Relaxed structures from a DFT study of the gas-phase ligand exchange Rh(acac)(cod) + AlH3 → RhH(cod) + AlH2(acac); acac: acetylacetonate, cod: 1,5-cyclooctadiene

They can include metastable forms and fragments. Learned potentials proposed many of the starting structures.

A free molecule (13 C, 19 H, 2 O and 1 Rh atoms, singlet), relaxed in ωB97X-D3(BJ):
35
pbc="F F F"
Rh 0.008 0.043 0.105
C 0.932 0.721 -4.077
H 0.74 0.148 -4.994
H 2.016 0.872 -3.959
H 0.471 1.716 -4.164
C 0.395 0.038 -2.839
O 0.595 0.673 -1.756
C -0.26 -1.2 -2.972
H -0.348 -1.607 -3.98
C -0.813 -1.961 -1.926
C -1.486 -3.275 -2.253
H -2.53 -3.238 -1.904
H -1.468 -3.507 -3.326
H -0.985 -4.082 -1.696
O -0.813 -1.659 -0.691
C 1.334 1.394 1.028
H 2.148 1.548 0.31
C 0.114 2.03 0.744
H 0.077 2.638 -0.168
C -0.985 2.313 1.749
H -0.73 3.194 2.367
H -1.886 2.589 1.177
C -1.306 1.095 2.633
H -0.701 1.109 3.552
H -2.354 1.148 2.964
C -1.079 -0.216 1.891
H -1.98 -0.773 1.613
C 0.121 -0.945 1.943
H 0.057 -2.014 1.71
C 1.376 -0.524 2.684
H 2.195 -1.171 2.33
H 1.273 -0.72 3.767
C 1.749 0.946 2.424
H 2.836 1.074 2.538
H 1.289 1.605 3.175

A free molecule (8 C, 13 H and 1 Rh atoms, singlet), relaxed in ωB97X-D3(BJ):
22
pbc="F F F"
Rh 0.159 1.654 0.812
C -1.647 0.509 0.345
H -2.479 1.118 0.725
C -1.081 0.887 -0.863
H -1.484 1.784 -1.352
C -0.237 -0.033 -1.728
H -0.423 0.197 -2.788
H -0.57 -1.071 -1.585
C 1.274 0.096 -1.439
H 1.69 0.905 -2.06
H 1.801 -0.827 -1.746
C 1.592 0.433 0.005
H 2.59 0.864 0.146
C 0.996 -0.192 1.142
H 1.579 -0.172 2.069
C -0.011 -1.335 1.037
H 0.121 -2.014 1.894
H 0.209 -1.939 0.143
C -1.472 -0.842 1.014
H -1.83 -0.742 2.051
H -2.124 -1.597 0.537
H 1.348 2.315 1.64

The products' complex (1 Al, 13 C, 22 H, 2 O and 1 Rh atoms, singlet), relaxed in ωB97X-D3(BJ):
39
pbc="F F F"
Rh -0.782 1.618 0.557
C -1.714 -2.534 -2.649
H -2.767 -2.628 -2.954
H -1.27 -1.73 -3.257
H -1.185 -3.476 -2.844
C -1.659 -2.129 -1.201
O -2.301 -1.069 -0.903
C -0.927 -2.89 -0.275
H -0.407 -3.782 -0.622
C -0.871 -2.561 1.09
C -0.095 -3.42 2.052
H 0.364 -4.29 1.564
H 0.687 -2.805 2.523
H -0.77 -3.757 2.853
O -1.45 -1.548 1.602
C 1.115 0.805 1.289
H 0.814 0.052 2.023
C 1.015 2.136 1.677
H 0.669 2.334 2.698
C 1.651 3.316 0.971
H 1.116 4.222 1.303
H 2.699 3.448 1.301
C 1.584 3.238 -0.567
H 2.447 2.684 -0.964
H 1.673 4.256 -0.977
C 0.295 2.613 -1.079
H -0.442 3.303 -1.507
C 0.145 1.264 -1.379
H -0.674 0.981 -2.048
C 1.207 0.202 -1.195
H 1.916 0.225 -2.044
H 0.706 -0.777 -1.24
C 1.973 0.302 0.138
H 2.857 0.947 0.032
H 2.361 -0.696 0.397
Al -2.364 -0.172 0.733
H -3.873 -0.244 1.22
H -2.214 1.491 -0.225
H -1.528 1.071 1.907

An intermediate (1 Al, 13 C, 22 H, 2 O and 1 Rh atoms, singlet), relaxed in ωB97X-D3(BJ):
39
pbc="F F F"
Rh 1.056 -0.112 0.466
C 1.358 0.346 -3.911
H 2.007 -0.463 -4.287
H 1.997 1.206 -3.667
H 0.646 0.609 -4.705
C 0.669 -0.16 -2.664
O 1.314 -0.039 -1.597
C -0.643 -0.712 -2.808
H -1.133 -0.524 -3.764
C -1.361 -1.464 -1.891
C -2.795 -1.827 -2.179
H -3.424 -1.456 -1.354
H -3.156 -1.411 -3.128
H -2.895 -2.923 -2.193
O -0.921 -1.924 -0.767
C 0.272 -0.475 2.383
H 0.232 -1.56 2.525
C 1.542 0.127 2.479
H 2.386 -0.534 2.709
C 1.807 1.591 2.764
H 1.756 1.789 3.851
H 2.847 1.8 2.465
C 0.868 2.544 2
H -0.05 2.731 2.575
H 1.358 3.523 1.889
C 0.505 2.018 0.622
H 1.038 2.463 -0.226
C -0.627 1.275 0.338
H -0.927 1.198 -0.713
C -1.662 0.805 1.337
H -2.24 0.006 0.849
H -2.374 1.621 1.559
C -1.046 0.25 2.632
H -1.757 -0.454 3.091
H -0.897 1.05 3.372
Al 0.652 -2.618 -0.176
H 1.884 -1.539 0.517
H 0.3 -3.56 1.061
H 1.415 -3.199 -1.452

An intermediate (1 Al, 13 C, 22 H, 2 O and 1 Rh atoms, singlet), relaxed in ωB97X-D3(BJ):
39
pbc="F F F"
Rh -0.99 0.509 0.404
C -0.344 1.469 -3.843
H 0.479 1.29 -4.548
H -0.337 2.513 -3.5
H -1.296 1.295 -4.371
C -0.302 0.534 -2.656
O -0.929 0.913 -1.64
C 0.445 -0.678 -2.787
H 1.117 -0.732 -3.644
C 0.403 -1.798 -1.97
C 1.386 -2.921 -2.187
H 0.833 -3.849 -2.401
H 2.092 -2.714 -3.002
H 1.943 -3.085 -1.252
O -0.427 -2.011 -1.005
C 1.189 0.697 0.649
H 1.561 0.388 -0.335
C 0.607 1.95 0.742
H 0.584 2.562 -0.167
C 0.272 2.679 2.027
H 1.174 3.171 2.435
H -0.427 3.49 1.768
C -0.381 1.775 3.089
H 0.384 1.308 3.727
H -0.989 2.399 3.762
C -1.267 0.695 2.476
H -2.341 0.811 2.661
C -0.822 -0.605 2.164
H -1.578 -1.398 2.153
C 0.593 -1.127 2.303
H 0.657 -2.036 1.684
H 0.786 -1.443 3.345
C 1.662 -0.126 1.834
H 2.572 -0.674 1.545
H 1.961 0.545 2.652
Al -2.165 -1.598 -0.665
H -2.513 -0.117 0.252
H -2.687 -2.705 0.358
H -2.905 -1.375 -2.06
